Relaxed surfaces of Ga3SSe2 (Cmcm)

Miller indices refer to the conventional cell with roughly a = 11.1 Å, b = 6.4 Å, c = 15.9 Å. A slab's termination, or an adsorbate's site, needn't be the most stable one. Unless it was free, the lattice is the bulk crystal's, which may come from another functional.

A (001) slab (12 Ga, 4 S and 8 Se atoms), relaxed in r2SCAN+rVV10:
24
Lattice="6.4 0 0 -3.2 5.5412 0 0 0 26.6821" pbc="T T F"
Se 5.307 1.847 6.96
Se 2.107 3.694 6.96
S 2.104 0 7.065
Ga 4.185 0 8.123
Ga 1.066 1.802 8.125
Ga -2.134 3.739 8.125
Ga 4.184 0 10.556
Ga 1.066 1.802 10.559
Ga -2.134 3.739 10.559
S 2.105 0 11.619
Se 5.305 1.844 11.721
Se 2.105 3.697 11.721
Se 1.095 1.844 14.961
Se -2.105 3.697 14.961
S 4.295 0 15.063
Ga 2.216 0 16.126
Ga 5.334 1.802 16.123
Ga 2.134 3.739 16.123
Ga 2.215 0 18.559
Ga 5.334 1.802 18.557
Ga 2.134 3.739 18.557
S 4.296 0 19.617
Se 1.093 1.847 19.722
Se -2.107 3.694 19.722
